Relaxed surfaces of AlAsGe8 (R3m)

Miller indices refer to the conventional cell with roughly a = 4.0 Å, c = 49.1 Å. A slab's termination, or an adsorbate's site, needn't be the most stable one. Unless it was free, the lattice is the bulk crystal's, which may come from another functional.

A (10-11) slab (6 Al, 6 As and 48 Ge atoms), relaxed in r2SCAN+rVV10 with the first 24 atoms held:
60
Lattice="8.0035 0 0 -2.0009 16.4243 0 0 0 24.119" pbc="T T F"
Ge 0 15.662 10.245
Ge 4.002 15.662 10.245
Ge 0 13.22 10.417
Ge 4.002 13.22 10.417
Ge 0 5.905 10.933
Ge 4.002 5.905 10.933
As 0 3.466 11.105
As 4.002 3.466 11.105
Ge 2.001 12.491 11.627
Ge 6.003 12.491 11.627
Ge 2.001 10.048 11.799
Ge 6.003 10.048 11.799
Al 2.001 2.699 12.317
Al 6.003 2.699 12.317
Ge 2.001 0.228 12.491
Ge 6.003 0.228 12.491
Ge 0 9.315 13.009
Ge 4.002 9.315 13.009
Ge 0 6.871 13.181
Ge 4.002 6.871 13.181
Ge 2.001 15.905 13.702
Ge 6.003 15.905 13.702
Ge 2.001 13.464 13.874
Ge 6.003 13.464 13.874
As 1.98 3.045 7.425
As 6.024 3.047 7.427
Ge 2.009 13.913 7.812
Ge 3.998 9.785 7.947
Ge 6.009 13.835 7.857
Ge 1.228 5.22 7.982
Ge 6.781 5.216 7.992
Ge 0.007 9.795 7.958
Ge 0.029 12.405 8.075
Ge 3.986 12.405 8.074
Al 0.001 2.376 8.736
Al 4.002 2.517 8.738
Ge 6.003 16.177 8.92
Ge 2.002 16.276 8.943
Ge 2 9.288 9.426
Ge 6.006 9.298 9.421
Ge 2.008 6.776 9.719
Ge 5.995 6.782 9.718
Ge 2.022 6.235 14.516
Ge 5.982 6.227 14.511
As 2.004 3.601 14.667
As 5.997 3.602 14.665
Ge 0 12.927 15.159
Ge 4.002 13.111 15.226
Ge 4.004 10.616 15.318
Al 0.002 2.346 15.367
Al 3.997 2.338 15.369
Ge 0.001 10.361 15.362
Ge 2.109 9.259 15.989
Ge 5.898 9.255 15.989
Ge 7.879 0.002 16.146
Ge 2.118 16.422 16.147
Ge -0.005 15.188 16.536
Ge 5.327 7.046 16.778
Ge 2.69 7.052 16.777
Ge 4 15.004 17.085

A (11-20) slab (6 Al, 6 As and 48 Ge atoms), relaxed in r2SCAN+rVV10:
60
Lattice="6.9312 0 0 2.3104 16.3836 0 0 0 23.9244" pbc="T T F"
Ge 2.173 6.483 6.597
Ge 4.508 13.034 6.644
As 4.572 3.345 6.721
Ge 6.803 9.759 6.654
Ge 9.126 16.249 6.657
Al 6.663 2.239 7.407
Ge 4.346 5.622 7.395
Ge 2.021 8.827 7.412
Ge 6.65 12.107 7.431
Ge 4.347 15.382 7.424
Ge 3.586 0.075 8.947
Al 3.558 2.563 8.851
Ge 1.284 5.824 8.868
Ge 5.884 9.066 8.901
Ge 3.583 12.334 8.888
Ge 8.209 15.596 8.909
As 1.239 3.369 8.966
Ge 5.892 6.614 8.978
Ge 3.563 9.878 8.952
Ge 8.196 13.151 8.972
Ge 0.083 0.047 10.942
As 4.698 3.36 10.912
Ge 2.389 6.604 10.918
Ge 7.008 9.871 10.936
Ge 4.706 13.145 10.92
Al 7.026 2.535 10.996
Ge 4.707 5.805 10.991
Ge 2.39 9.054 10.973
Ge 7.019 12.325 10.989
Ge 4.708 15.601 10.965
Al 3.56 2.535 12.929
Ge 1.242 5.805 12.933
Ge 3.554 12.325 12.935
Ge 3.549 0.047 12.982
As 1.232 3.36 13.012
Ge 5.855 6.604 13.007
Ge 5.856 9.054 12.951
Ge 3.542 9.871 12.988
Ge 8.172 13.145 13.005
Ge 8.174 15.601 12.959
Ge 2.426 6.614 14.947
Ge 0.121 0.075 14.977
As 4.704 3.369 14.958
Ge 2.418 9.066 15.024
Ge 7.028 9.878 14.972
Ge 7.049 12.334 15.037
Ge 4.73 13.151 14.952
Ge 4.743 15.596 15.016
Al 7.024 2.563 15.074
Ge 4.749 5.824 15.057
Al 3.198 2.239 16.517
Ge 0.881 5.622 16.53
Ge 5.487 8.827 16.513
Ge 3.185 12.107 16.494
Ge 7.812 15.382 16.501
As 1.106 3.345 17.203
Ge 5.638 6.483 17.328
Ge 3.337 9.759 17.27
Ge 7.973 13.034 17.28
Ge 5.661 16.249 17.267

A (10-11) slab (6 Al, 6 As and 48 Ge atoms), relaxed in r2SCAN+rVV10 with the first 24 atoms held:
60
Lattice="8.0035 0 0 -2.0009 16.4243 0 0 0 24.2911" pbc="T T F"
Ge 0 15.662 10.245
Ge 4.002 15.662 10.245
Ge 0 13.22 10.417
Ge 4.002 13.22 10.417
Ge 0 5.905 10.933
Ge 4.002 5.905 10.933
As 0 3.466 11.105
As 4.002 3.466 11.105
Ge 2.001 12.491 11.627
Ge 6.003 12.491 11.627
Ge 2.001 10.048 11.799
Ge 6.003 10.048 11.799
Al 2.001 2.699 12.317
Al 6.003 2.699 12.317
Ge 2.001 0.228 12.491
Ge 6.003 0.228 12.491
Ge 0 9.315 13.009
Ge 4.002 9.315 13.009
Ge 0 6.871 13.181
Ge 4.002 6.871 13.181
Ge 2.001 15.905 13.702
Ge 6.003 15.905 13.702
Ge 2.001 13.464 13.874
Ge 6.003 13.464 13.874
As 2.045 3.083 7.422
As 5.969 3.112 7.445
Ge 2 13.977 7.361
Ge 2.789 5.235 8.005
Ge 5.238 5.277 8.005
Ge 0.035 9.723 8.015
Ge 3.961 9.729 7.97
Ge 0.634 12.147 8.338
Ge 3.367 12.148 8.335
Al 4.007 2.328 8.748
Al 0.008 2.685 8.749
Ge 2.001 16.165 8.896
Ge -0.003 0.233 9.328
Ge 5.978 9.319 9.436
Ge 2.018 9.221 9.454
Ge 1.991 6.741 9.739
Ge 6.01 6.818 9.741
Ge 2.027 6.253 14.512
Ge 5.978 6.287 14.502
As 5.999 3.714 14.61
As 2.015 3.641 14.656
Ge -0.001 12.76 15.134
Ge 4.007 13.111 15.236
Al 4.044 2.44 15.346
Al -0.031 2.485 15.328
Ge 0.002 10.255 15.307
Ge 4 10.605 15.319
Ge 2.117 9.235 16.003
Ge 5.887 9.235 15.995
Ge 4.258 0.105 16.129
Ge 7.844 0.154 16.091
Ge 0.037 15.687 16.672
Ge 2.676 7.02 16.794
Ge 5.33 7.023 16.795
Ge 4.098 15 17.12
Ge -0.711 13.534 17.4

A (0001) slab (1 Al, 1 As and 8 Ge atoms), relaxed in r2SCAN+rVV10 with the first 2 atoms held:
10
Lattice="4.0018 0 0 -2.0009 3.4656 0 0 0 27.859" pbc="T T F"
Ge 0 2.31 13.482
Ge 0 0 14.294
Ge 0 0 6.966
Ge 2.001 1.155 7.716
Ge 2.001 1.155 10.21
Ge 0 2.31 11.02
Ge 0 0 16.753
Ge 2.001 1.155 17.561
Al 2.001 1.155 20.118
As 0 2.31 20.731

A (01-15) slab (4 Al, 4 As and 32 Ge atoms), relaxed in r2SCAN+rVV10 with the first 20 atoms held:
40
Lattice="4.0018 0 0 2.0009 17.372 0 0 0 24.5553" pbc="T T F"
Ge 4.002 2.348 10.237
Ge 2.001 5.812 10.233
Ge 4.002 9.273 10.228
Ge 2.001 12.748 10.229
As 4.002 16.27 10.246
Ge 2.001 8.123 11.048
Ge 4.002 11.581 11.042
Ge 2.001 1.204 11.058
Ge 4.002 4.658 11.051
Al 2.001 15.084 11.052
Ge 2.001 1.195 13.505
Ge 4.002 4.66 13.502
Ge 2.001 8.121 13.497
Ge 4.002 11.596 13.497
As 2.001 15.118 13.514
Ge 4.002 0.052 14.327
Ge 2.001 3.506 14.32
Ge 4.002 6.97 14.316
Ge 2.001 10.429 14.311
Al 4.002 13.932 14.321
Ge 2.001 10.347 6.536
Ge 2.001 3.409 6.566
As 4.002 0.128 6.746
Ge 4.002 7.036 7.547
Ge 4.002 13.978 7.543
Ge 4.002 2.355 7.75
Ge 2.001 5.62 7.726
Ge 4.002 9.455 7.735
Ge 2.001 12.562 7.706
Al 4.002 16.517 7.759
Ge 2.001 3.553 16.839
Ge 4.002 6.588 16.823
Ge 2.001 10.273 16.82
As 4.002 14.019 16.836
Ge 2.001 17.193 16.811
Ge 4.002 2.206 17.096
Al 2.001 12.694 17.052
Ge 4.002 8.972 17.158
Ge 2.001 5.732 18.033
Ge 4.002 16.304 18.026

A (01-15) slab (4 Al, 4 As and 32 Ge atoms), relaxed in r2SCAN+rVV10 with the first 20 atoms held:
40
Lattice="4.0018 0 0 2.0009 17.372 0 0 0 24.5553" pbc="T T F"
Ge 4.002 2.348 10.237
Ge 2.001 5.812 10.233
Ge 4.002 9.273 10.228
Ge 2.001 12.748 10.229
As 4.002 16.27 10.246
Ge 2.001 8.123 11.048
Ge 4.002 11.581 11.042
Ge 2.001 1.204 11.058
Ge 4.002 4.658 11.051
Al 2.001 15.084 11.052
Ge 2.001 1.195 13.505
Ge 4.002 4.66 13.502
Ge 2.001 8.121 13.497
Ge 4.002 11.596 13.497
As 2.001 15.118 13.514
Ge 4.002 0.052 14.327
Ge 2.001 3.506 14.32
Ge 4.002 6.97 14.316
Ge 2.001 10.429 14.311
Al 4.002 13.932 14.321
Ge 2.001 10.331 6.533
As 4.002 0.079 6.747
Ge 2.001 3.371 6.68
Ge 4.002 7.022 7.54
Ge 4.002 13.951 7.547
Ge 4.002 2.312 7.731
Ge 2.001 5.618 7.73
Ge 4.002 9.436 7.735
Ge 2.001 12.534 7.706
Al 4.002 16.484 7.758
Ge 2.001 3.56 16.837
Ge 4.002 6.592 16.821
Ge 2.001 10.278 16.819
As 4.002 14.024 16.837
Ge 2.001 17.198 16.808
Ge 4.002 2.212 17.097
Al 2.001 12.7 17.057
Ge 4.002 8.977 17.161
Ge 2.001 5.735 18.034
Ge 4.002 16.309 18.023

A (10-14) slab (8 Al, 8 As and 64 Ge atoms), relaxed in r2SCAN+rVV10 with the first 32 atoms held:
80
Lattice="8.0035 0 0 0 17.0228 0 0 0 26.6051" pbc="T T F"
As 2.001 2.874 10.959
As 6.003 2.874 10.959
Ge 0 15.581 10.976
Ge 4.002 15.581 10.976
Ge 2.001 8.987 11.635
Ge 6.003 8.987 11.635
Ge 0 13.226 11.64
Ge 4.002 13.226 11.64
Al 0 2.369 12.302
Al 4.002 2.369 12.302
Ge 2.001 6.629 12.301
Ge 6.003 6.629 12.301
Ge 2.001 12.758 12.973
Ge 6.003 12.758 12.973
Ge 0 17.008 12.974
Ge 4.002 17.008 12.974
Ge 0 6.167 13.631
Ge 4.002 6.167 13.631
Ge 2.001 10.4 13.638
Ge 6.003 10.4 13.638
As 0 3.815 14.295
As 4.002 3.815 14.295
Ge 2.001 16.522 14.311
Ge 6.003 16.522 14.311
Ge 0 9.928 14.971
Ge 4.002 9.928 14.971
Ge 2.001 14.167 14.976
Ge 6.003 14.167 14.976
Al 2.001 3.31 15.637
Al 6.003 3.31 15.637
Ge 0 7.57 15.636
Ge 4.002 7.57 15.636
Ge 2.012 9.272 6.914
Ge 5.98 9.279 6.874
As 7.985 1.778 7.425
Ge 4.73 4.041 7.385
As 4.022 1.764 7.456
Ge 7.166 3.981 7.6
Ge 7.982 8.345 8.098
Ge 4.012 8.314 8.164
Ge 2.03 11.647 8.2
Ge 5.975 11.613 8.197
Ge 1.257 14.004 8.155
Ge 6.755 13.964 8.17
Al 1.994 1.515 8.837
Al 6.005 1.395 8.861
Ge 4.016 5.881 8.876
Ge 8.002 5.91 8.867
Ge 6.018 15.933 9.571
Ge 1.986 16.01 9.557
Ge -0.001 11.816 9.68
Ge 4.006 11.778 9.667
Ge 2.001 5.263 10.205
Ge 6.004 5.275 10.253
Ge 0 9.383 10.317
Ge 4.001 9.42 10.339
Ge 0.008 13.609 16.24
Ge 4.015 13.706 16.237
Ge 5.939 0.851 16.349
Ge 1.996 0.868 16.425
Ge 3.972 11.366 16.907
Ge 5.975 7.412 17.024
Ge 7.983 11.291 16.976
Ge 2.033 7.381 17.105
As 5.981 5.009 17.609
Ge 7.966 0.134 17.676
As 2.082 4.862 17.689
Ge 3.999 0.298 17.804
Al 7.973 3.932 18.442
Ge 2.004 11.152 18.352
Ge 5.996 11.439 18.429
Ge 4.082 14.849 18.414
Ge 7.803 14.76 18.419
Al 4.119 3.733 18.559
Ge 4.998 9.212 18.589
Ge 1.963 13.696 18.944
Ge 6.985 1.807 19.144
Ge 2.56 8.778 19.284
Ge 5.914 13.725 19.77
Ge 4.571 1.669 19.854

A (10-14) slab (8 Al, 8 As and 64 Ge atoms), relaxed in r2SCAN+rVV10 with the first 32 atoms held:
80
Lattice="8.0035 0 0 0 17.0228 0 0 0 26.6051" pbc="T T F"
As 2.001 2.874 10.959
As 6.003 2.874 10.959
Ge 0 15.581 10.976
Ge 4.002 15.581 10.976
Ge 2.001 8.987 11.635
Ge 6.003 8.987 11.635
Ge 0 13.226 11.64
Ge 4.002 13.226 11.64
Al 0 2.369 12.302
Al 4.002 2.369 12.302
Ge 2.001 6.629 12.301
Ge 6.003 6.629 12.301
Ge 2.001 12.758 12.973
Ge 6.003 12.758 12.973
Ge 0 17.008 12.974
Ge 4.002 17.008 12.974
Ge 0 6.167 13.631
Ge 4.002 6.167 13.631
Ge 2.001 10.4 13.638
Ge 6.003 10.4 13.638
As 0 3.815 14.295
As 4.002 3.815 14.295
Ge 2.001 16.522 14.311
Ge 6.003 16.522 14.311
Ge 0 9.928 14.971
Ge 4.002 9.928 14.971
Ge 2.001 14.167 14.976
Ge 6.003 14.167 14.976
Al 2.001 3.31 15.637
Al 6.003 3.31 15.637
Ge 0 7.57 15.636
Ge 4.002 7.57 15.636
Ge 2.009 9.281 6.907
Ge 5.984 9.288 6.866
As 7.983 1.78 7.422
As 4.022 1.764 7.457
Ge 4.746 4.024 7.463
Ge 7.183 3.992 7.577
Ge 7.982 8.349 8.097
Ge 1.256 14.01 8.146
Ge 4.013 8.329 8.156
Ge 5.975 11.621 8.194
Ge 2.027 11.652 8.199
Ge 6.756 13.972 8.159
Al 1.988 1.512 8.84
Al 6.012 1.394 8.866
Ge 4.01 5.901 8.883
Ge 7.999 5.915 8.868
Ge 6.019 15.932 9.57
Ge 1.985 16.009 9.555
Ge 4.005 11.781 9.665
Ge 8.001 11.818 9.679
Ge 1.997 5.263 10.206
Ge 6.005 5.272 10.253
Ge 0 9.387 10.317
Ge 4.002 9.424 10.338
Ge 0.008 13.612 16.241
Ge 4.014 13.706 16.24
Ge 5.946 0.852 16.344
Ge 1.998 0.869 16.425
Ge 3.969 11.366 16.909
Ge 5.975 7.401 17.026
Ge 7.984 11.293 16.975
Ge 2.033 7.373 17.106
As 5.991 4.995 17.612
Ge 7.96 0.166 17.688
As 2.086 4.853 17.69
Ge 4.008 0.307 17.804
Ge 2.003 11.155 18.359
Ge 5.995 11.435 18.427
Ge 7.809 14.778 18.411
Ge 4.098 14.858 18.415
Al 7.981 3.912 18.458
Al 4.127 3.723 18.571
Ge 5.002 9.204 18.585
Ge 1.972 13.707 18.935
Ge 7.013 1.805 19.228
Ge 2.563 8.775 19.284
Ge 5.927 13.726 19.768
Ge 4.567 1.661 19.87

A (01-12) slab (3 Al, 3 As and 24 Ge atoms), relaxed in r2SCAN+rVV10 with the first 12 atoms held:
30
Lattice="4.0018 0 0 0 16.5458 0 0 0 24.5609" pbc="T T F"
Ge 2.001 16.047 10.392
Al 2.001 1.954 10.738
Ge 0 12.64 11.078
Ge 0 15.063 11.42
Ge 2.001 9.248 11.766
Ge 2.001 11.674 12.108
Ge 0 5.852 12.454
Ge 0 8.278 12.796
As 2.001 2.473 13.144
Ge 2.001 4.894 13.485
Ge 0 15.563 13.823
Al 0 1.47 14.169
Ge 0 1.601 7.388
Ge 2.001 0.124 7.88
Ge 2.001 14.25 8.226
Ge 2.001 6.345 8.613
Ge 0 10.241 8.579
Ge 0 12.784 8.598
Ge 2.001 8.902 9.262
As 0 2.912 9.651
Ge 0 5.51 9.933
Ge 2.001 12.058 14.636
Ge 2.001 14.595 14.931
Ge 0 8.81 15.277
Ge 2.001 7.46 15.809
Ge 0 11.268 15.922
Ge 2.001 5.013 15.999
Al 2.001 0.126 16.374
As 0 1.567 16.652
Ge 0 4.158 17.288

A (0 1 -1 20) slab (6 Al, 6 As and 48 Ge atoms), relaxed in r2SCAN+rVV10 with the first 20 atoms held:
60
Lattice="4.0018 0 0 0 28.3236 0 0 0 23.9939" pbc="T T F"
Ge 0 1.497 10.992
Ge 2.001 2.912 10.99
Ge 0 7.156 10.983
Ge 2.001 8.568 10.978
Ge 0 12.811 10.969
Ge 2.001 14.233 10.979
Al 0 18.493 10.995
As 2.001 19.927 11.02
Ge 0 24.169 11.009
Ge 2.001 25.577 10.998
Ge 0 0.085 12.994
Ge 2.001 4.329 12.988
Ge 0 5.741 12.982
Ge 2.001 9.984 12.974
Ge 0 11.407 12.983
Al 2.001 15.666 12.999
As 0 17.1 13.025
Ge 2.001 21.342 13.014
Ge 0 22.75 13.003
Ge 2.001 26.994 12.997
Ge 0 1.235 6.68
Ge 0 6.93 6.71
Ge 0 12.577 6.689
Ge 2.001 20.159 6.672
As 2.001 25.807 6.811
Ge 0 18.962 7.446
Ge 2.001 2.45 7.464
Ge 2.001 8.14 7.466
Ge 2.001 13.786 7.458
Al 0 24.63 7.511
Ge 0 0.126 8.948
Ge 0 5.767 8.946
Ge 0 11.434 8.931
Ge 2.001 15.68 8.946
Ge 0 17.071 8.949
Al 2.001 21.271 8.927
Ge 2.001 4.341 8.974
Ge 2.001 10.016 8.983
As 0 22.73 9.02
Ge 2.001 26.998 8.988
Ge 0 1.513 15.003
Ge 2.001 2.936 15.019
Ge 0 7.205 14.99
Ge 2.001 8.594 15.01
As 2.001 14.228 15.001
Ge 2.001 19.947 15.047
Ge 0 24.171 15.01
Ge 2.001 25.61 15.041
Al 0 12.781 15.095
Ge 0 18.477 15.072
Ge 0 5.307 16.49
Ge 2.001 16.128 16.489
Ge 0 22.249 16.501
Ge 0 27.951 16.52
Al 2.001 10.485 16.59
Ge 2.001 4.088 17.261
As 0 11.655 17.281
Ge 0 17.291 17.308
Ge 2.001 21.053 17.311
Ge 2.001 26.738 17.301

A (10-17) slab (8 Al, 8 As and 64 Ge atoms), relaxed in r2SCAN+rVV10 with the first 32 atoms held:
80
Lattice="8.0035 0 0 -2.0009 18.2706 0 0 0 25.8756" pbc="T T F"
Ge 0 13.655 10.689
Ge 4.002 13.655 10.689
Ge 2.001 5.525 10.837
Ge 6.003 5.525 10.837
As 0 17.661 11.288
As 4.002 17.661 11.288
Ge 2.001 9.476 11.463
Ge 6.003 9.476 11.463
Ge 2.001 3.328 11.921
Ge 6.003 3.328 11.921
Ge 2.001 13.422 12.092
Ge 6.003 13.422 12.092
Ge 2.001 7.279 12.547
Ge 6.003 7.279 12.547
Al 2.001 17.41 12.7
Al 6.003 17.41 12.7
Ge 2.001 11.227 13.175
Ge 6.003 11.227 13.175
Ge 0 3.117 13.314
Ge 4.002 3.117 13.314
Ge 2.001 15.189 13.796
Ge 6.003 15.189 13.796
Ge 0 7.059 13.945
Ge 4.002 7.059 13.945
As 0 0.925 14.396
As 4.002 0.925 14.396
Ge 0 11.01 14.571
Ge 4.002 11.01 14.571
Ge 0 4.862 15.029
Ge 4.002 4.862 15.029
Ge 0 14.955 15.2
Ge 4.002 14.955 15.2
Ge 2.015 8.825 6.828
Ge 1.363 18.041 7.203
Ge 6.007 11.56 7.29
Ge 7.431 3.997 7.518
Ge 6.073 9.046 7.697
Ge -1.11 18.014 7.819
Ge 2.003 11.094 8.032
As 2.01 15.837 8.036
As 6.023 15.855 8.066
Ge 4.995 3.848 8.238
Ge 0.163 7.953 8.32
Ge 3.929 8.024 8.285
Ge -0.016 1.845 8.75
Ge 4.022 1.665 8.757
Ge -0.119 11.877 8.955
Ge 4.126 11.864 8.969
Ge -0.026 5.677 9.355
Ge 4.005 5.791 9.379
Al 0.07 15.867 9.502
Al 3.982 15.921 9.488
Ge 0.002 9.678 10.11
Ge 3.999 9.676 10.12
Ge 6.044 1.539 10.201
Ge 2.011 1.638 10.193
Ge 0.026 8.764 15.683
Ge 3.949 8.858 15.682
Al 1.98 0.723 15.792
Al 6.019 0.716 15.794
Ge -0.002 12.797 16.303
Ge 3.997 12.711 16.382
Ge 5.981 4.733 16.471
Ge 2.04 4.842 16.498
Ge 0.116 16.736 16.884
Ge 3.884 16.735 16.891
Ge 6.012 8.775 17.104
Ge 1.992 8.604 17.17
Ge 1.93 11.899 17.463
Ge 6.067 11.915 17.477
As 2.055 2.541 17.585
As 5.928 2.51 17.631
Ge 4.945 6.62 17.734
Ge 6.003 17.184 17.972
Al 3.968 1.098 18.118
Al 0.011 1.372 18.063
Ge 2.517 6.421 18.418
Ge 1.996 16.894 18.544
Ge 1.324 10.194 19.04
Ge 6.671 10.218 19.095

A (01-18) slab (4 Al, 4 As and 32 Ge atoms), relaxed in r2SCAN+rVV10 with the first 14 atoms held:
40
Lattice="4.0018 0 0 0 18.8104 0 0 0 25.9636" pbc="T T F"
Ge 2.001 3.452 11.168
Ge 2.001 17.581 11.18
Ge 0 2.174 11.773
Ge 0 6.861 11.764
Ge 2.001 5.586 12.371
Ge 2.001 10.284 12.369
Ge 0 8.993 12.967
As 0 13.749 12.997
Al 2.001 12.441 13.585
Ge 2.001 17.147 13.588
Ge 0 1.749 14.186
Ge 0 15.878 14.198
Ge 2.001 0.471 14.791
Ge 2.001 5.158 14.783
As 0 17.295 6.659
Ge 2.001 1.765 7.076
Al 2.001 16.601 7.781
Ge 0 0.579 8.064
Ge 2.001 8.506 8.268
Ge 2.001 3.688 8.663
Ge 0 5.106 8.714
Ge 0 7.429 9.337
Ge 2.001 10.444 9.829
Ge 0 11.822 9.82
As 2.001 15.436 9.932
Ge 0 0.051 10.482
Al 0 14.174 10.573
Ge 0 3.877 15.446
Ge 0 8.505 15.373
Ge 2.001 7.251 16.035
Al 0 10.811 16.133
As 2.001 12.173 16.086
Ge 0 15.282 16.609
Ge 2.001 0.176 17.301
Ge 0 17.594 17.259
Ge 2.001 14.195 17.655
Ge 0 3.247 17.867
Ge 0 5.622 18.303
Ge 2.001 7.086 18.524
Ge 2.001 2.088 18.882

A (01-18) slab (4 Al, 4 As and 32 Ge atoms), relaxed in r2SCAN+rVV10 with the first 14 atoms held:
40
Lattice="4.0018 0 0 0 18.8104 0 0 0 25.9636" pbc="T T F"
Ge 2.001 3.452 11.168
Ge 2.001 17.581 11.18
Ge 0 2.174 11.773
Ge 0 6.861 11.764
Ge 2.001 5.586 12.371
Ge 2.001 10.284 12.369
Ge 0 8.993 12.967
As 0 13.749 12.997
Al 2.001 12.441 13.585
Ge 2.001 17.147 13.588
Ge 0 1.749 14.186
Ge 0 15.878 14.198
Ge 2.001 0.471 14.791
Ge 2.001 5.158 14.783
As 0 17.298 6.662
Ge 2.001 1.763 7.1
Al 2.001 16.608 7.784
Ge 0 0.589 8.06
Ge 2.001 8.513 8.277
Ge 2.001 3.702 8.665
Ge 0 5.113 8.721
Ge 0 7.441 9.335
Ge 2.001 10.452 9.832
Ge 0 11.829 9.819
As 2.001 15.437 9.932
Ge 0 0.05 10.484
Al 0 14.177 10.573
Ge 0 8.502 15.373
Ge 0 3.884 15.45
Ge 2.001 7.257 16.037
Al 0 10.809 16.123
As 2.001 12.169 16.085
Ge 0 15.265 16.606
Ge 2.001 0.15 17.295
Ge 0 17.577 17.255
Ge 2.001 14.188 17.655
Ge 0 3.172 17.859
Ge 0 5.556 18.285
Ge 2.001 6.982 18.511
Ge 2.001 2.072 18.866

A (0 1 -1 11) slab (4 Al, 4 As and 32 Ge atoms), relaxed in r2SCAN+rVV10 with the first 14 atoms held:
40
Lattice="4.0018 0 0 2.0009 20.734 0 0 0 24.7496" pbc="T T F"
Ge 2.001 11.123 10.681
Ge 2.001 3.73 10.795
Ge 4.002 2.366 11.198
Ge 2.001 15.756 11.35
Ge 4.002 14.403 11.763
As 4.002 7.067 11.921
Al 2.001 5.687 12.313
Ge 4.002 19.042 12.437
Ge 2.001 17.692 12.852
Ge 2.001 10.343 13
Ge 4.002 8.999 13.419
Ge 4.002 1.606 13.533
Ge 2.001 0.242 13.937
Ge 4.002 13.632 14.089
Ge 4.002 0.861 7.227
Ge 2.001 14.707 7.214
Ge 2.001 2.22 7.624
Ge 4.002 13.797 8.277
Ge 2.001 4.529 8.376
Ge 4.002 17.938 8.404
Ge 4.002 5.89 8.55
Ge 2.001 16.554 8.934
As 2.001 9.382 8.995
Ge 4.002 0.405 9.714
Al 4.002 8.153 9.652
Ge 4.002 19.715 10.087
Ge 4.002 12.46 10.293
Ge 2.001 12.289 14.456
As 2.001 4.926 14.631
Al 4.002 3.556 15.103
Ge 2.001 16.589 15.144
Ge 4.002 8.147 15.816
Ge 4.002 15.337 15.881
Ge 2.001 18.797 16.134
Ge 2.001 6.773 16.273
Ge 4.002 20.144 16.32
Ge 2.001 10.869 16.415
Al 2.001 1.727 17.196
As 4.002 3.021 17.521
Ge 4.002 9.994 17.513

A (0 1 -1 11) slab (4 Al, 4 As and 32 Ge atoms), relaxed in r2SCAN+rVV10 with the first 14 atoms held:
40
Lattice="4.0018 0 0 2.0009 20.734 0 0 0 24.7496" pbc="T T F"
Ge 2.001 11.123 10.681
Ge 2.001 3.73 10.795
Ge 4.002 2.366 11.198
Ge 2.001 15.756 11.35
Ge 4.002 14.403 11.763
As 4.002 7.067 11.921
Al 2.001 5.687 12.313
Ge 4.002 19.042 12.437
Ge 2.001 17.692 12.852
Ge 2.001 10.343 13
Ge 4.002 8.999 13.419
Ge 4.002 1.606 13.533
Ge 2.001 0.242 13.937
Ge 4.002 13.632 14.089
Ge 4.002 0.865 7.212
Ge 2.001 14.683 7.203
Ge 2.001 2.229 7.599
Ge 4.002 13.78 8.275
Ge 2.001 4.529 8.385
Ge 4.002 5.892 8.54
Ge 4.002 17.907 8.49
Ge 2.001 16.534 8.917
As 2.001 9.386 8.99
Ge 4.002 0.412 9.703
Al 4.002 8.156 9.651
Ge 4.002 19.752 10.097
Ge 4.002 12.455 10.293
Ge 2.001 12.289 14.454
As 2.001 4.924 14.631
Al 4.002 3.557 15.104
Ge 2.001 16.587 15.142
Ge 4.002 8.139 15.804
Ge 4.002 15.334 15.884
Ge 2.001 18.799 16.122
Ge 2.001 6.764 16.287
Ge 4.002 20.149 16.318
Ge 2.001 10.871 16.416
Al 2.001 1.73 17.199
As 4.002 3.026 17.522
Ge 4.002 9.985 17.506

A (11-23) slab (6 Al, 6 As and 48 Ge atoms), relaxed in r2SCAN+rVV10 with the first 24 atoms held:
60
Lattice="6.9312 0 0 -1.1552 16.5054 0 0 0 25.5401" pbc="T T F"
Ge 3.466 11.46 10.537
Ge 1.155 12.266 10.636
Ge 1.155 14.695 10.932
Ge 5.776 15.52 11.033
Al 0 1.473 11.333
As 4.621 2.317 11.436
Ge 4.621 4.744 11.733
Ge 2.31 5.543 11.83
Ge 2.31 7.975 12.127
Ge 0 8.785 12.226
Ge 0 11.217 12.523
Ge 4.621 12.024 12.622
Ge 4.621 14.453 12.918
Ge 2.31 15.277 13.019
Al 3.466 1.231 13.319
As 1.155 2.075 13.422
Ge 1.155 4.501 13.719
Ge 5.776 5.301 13.816
Ge 5.776 7.733 14.113
Ge 3.466 8.543 14.212
Ge 3.466 10.975 14.509
Ge 1.155 11.781 14.608
Ge 1.155 14.21 14.904
Ge 5.776 15.035 15.005
Ge 1.116 14.215 7.068
As 4.508 2.729 7.243
Ge 2.119 5.939 7.467
Ge -0.667 15.874 7.499
Al 6.65 1.721 7.817
Ge -0.088 9.383 7.852
Ge 4.288 4.965 8.179
Ge 0.235 11.981 8.344
Ge 1.971 8.197 8.528
Ge 4.486 14.995 8.931
Ge 2.085 15.72 8.941
Ge 4.977 12.65 9.084
Al 3.473 1.707 9.267
As 1.195 2.618 9.496
Ge 1.236 5.089 9.671
Ge 5.831 5.84 9.838
Ge 5.905 8.322 10.018
Ge 3.53 9.016 10.21
Al 0.001 1.004 15.382
As 4.573 1.749 15.466
Ge 4.681 4.235 15.801
Ge 2.343 5.04 15.814
Ge 2.361 7.492 16.164
Ge 0.031 8.33 16.246
Ge 4.317 13.861 16.491
Ge 0.16 10.8 16.586
Ge 4.717 11.495 16.611
Al 3.004 0.467 16.902
Ge 0.729 3.884 17.211
Ge 2.09 14.438 17.228
As 0.924 1.503 17.636
Ge 5.322 7.162 17.618
Ge 2.975 10.493 17.958
Ge 5.515 4.715 18.137
Ge 3.162 8.03 18.509
Ge 1.224 12.161 18.507
